Relaxed structures: Zn0.5Cd0.5Se/Cd0.1875Mg0.8125S on Zn0.625Cd0.375Se(001)

Each layer is strained to the substrate's lattice, and an alloy is one quasirandom cell.

Bulk Cd0.1875Mg0.8125S, strained in its (001) plane (3 Cd, 13 Mg and 16 S atoms), relaxed in r2SCAN+rVV10:
32
Lattice="8.235 0 0 0 8.235 0 0 0 10.9532" pbc="T T T"
Cd 0 0 0.695
Mg 4.118 0.001 0.664
Mg 0 4.117 0.687
Mg 4.118 4.118 0.685
S 2.064 4.117 2.038
S 6.17 4.117 2.038
S 2.128 0 2.091
S 6.106 0 2.091
Mg 2.086 2.07 3.402
Mg 6.143 2.07 3.402
Mg 2.086 6.165 3.401
Mg 6.142 6.165 3.402
S 8.233 2.059 4.686
S 8.232 6.176 4.686
S 4.115 2.067 4.8
S 4.114 6.168 4.8
Mg 4.117 0 6.141
Cd 0.001 -0.001 6.177
Cd 0.001 4.117 6.179
Mg 4.117 4.117 6.157
S 2.124 0 7.585
S 6.112 0 7.584
S 2.125 4.118 7.58
S 6.111 4.117 7.579
Mg 2.083 2.061 8.918
Mg 6.157 2.061 8.917
Mg 2.084 6.174 8.919
Mg 6.157 6.174 8.917
S 0.002 2.114 10.221
S 0.002 6.121 10.221
S 4.12 2.062 10.293
S 4.12 6.174 10.294

A superlattice of the two layers (16 Cd, 20 Mg, 24 S, 24 Se and 12 Zn atoms), relaxed in r2SCAN:
96
Lattice="8.235 0 0 0 8.235 0 0 0 34.2987" pbc="T T T"
Zn 0.027 0.023 0.731
Cd 4.09 0.016 0.774
Cd 0.029 4.107 0.753
Cd 4.089 4.104 0.787
Se 6.3 0.103 2.206
Se 1.933 8.233 2.301
Se 6.186 4.025 2.352
Se 2.05 4.124 2.443
Zn 2.022 2.021 3.73
Zn 6.219 2.019 3.733
Zn 2.023 6.218 3.741
Cd 6.227 6.231 3.779
Se 4.117 1.939 5.037
Se 0.006 2.056 5.163
Se 3.997 6.285 5.176
Se 0.135 6.175 5.302
Zn 0.036 0.038 6.592
Zn 4.079 0.039 6.587
Zn 0.035 4.075 6.601
Cd 4.068 4.065 6.602
Se 6.176 0.006 7.88
Se 2.056 0.125 8.009
Se 6.289 4.12 8.016
Se 1.931 4.007 8.15
Zn 2.021 2.018 9.573
Cd 6.234 2.013 9.59
Cd 2.011 6.232 9.571
Cd 6.232 6.232 9.582
Se 4.005 2.043 10.989
Se 0.131 1.918 11.145
Se 4.118 6.184 11.13
Se 0.006 6.3 11.286
Zn 0.039 0.037 12.736
Cd 4.059 0.045 12.71
Cd 0.044 4.065 12.677
Cd 4.053 4.064 12.668
Se 6.269 0.132 14.15
Se 6.161 3.989 14.222
Se 1.951 0.005 14.298
Se 2.056 4.117 14.373
Cd 6.175 6.198 15.642
Zn 2.039 2.043 15.703
Zn 6.184 2.041 15.687
Zn 2.033 6.197 15.7
Se 4.118 2.032 17.055
Se 8.223 2.111 17.076
Se 4.01 6.193 17.148
Se 0.083 6.121 17.167
Mg 4.098 0.019 18.63
Mg 4.098 4.091 18.595
Cd 0.01 0.026 18.679
Mg 0.01 4.091 18.695
S 2.085 4.093 20.016
S 6.143 4.108 19.982
S 2.138 0.015 20.086
S 6.091 0.003 20.051
Mg 2.094 2.069 21.405
Mg 6.136 2.07 21.37
Mg 2.095 6.159 21.364
Mg 6.137 6.16 21.355
S 8.224 2.059 22.648
S 8.231 6.172 22.629
S 4.125 2.063 22.781
S 4.12 6.168 22.761
Mg 4.12 4.121 24.114
Cd 8.234 4.121 24.139
Mg 4.12 8.228 24.115
Cd 8.234 8.227 24.138
S 2.131 4.118 25.531
S 6.105 4.118 25.534
S 2.127 8.234 25.549
S 6.109 8.233 25.552
Mg 2.095 2.068 26.878
Mg 6.145 2.068 26.876
Mg 2.095 6.166 26.878
Mg 6.145 6.166 26.876
S 0.001 6.108 28.148
S 0.001 2.128 28.153
S 4.122 2.075 28.275
S 4.123 6.162 28.269
Mg 4.126 4.122 29.65
Mg 8.234 4.122 29.581
Mg 4.127 8.233 29.587
Cd 8.232 8.233 29.552
S 2.03 4.13 30.961
S 6.213 4.124 30.981
S 2.111 8.227 30.964
S 6.132 8.233 30.985
Mg 2.047 2.051 32.276
Mg 6.202 2.051 32.317
Mg 2.042 6.189 32.315
Mg 6.201 6.188 32.331
S 4.106 2.071 33.572
S 4.115 6.168 33.608
S 0.028 1.951 33.664
S 0.011 6.293 33.703
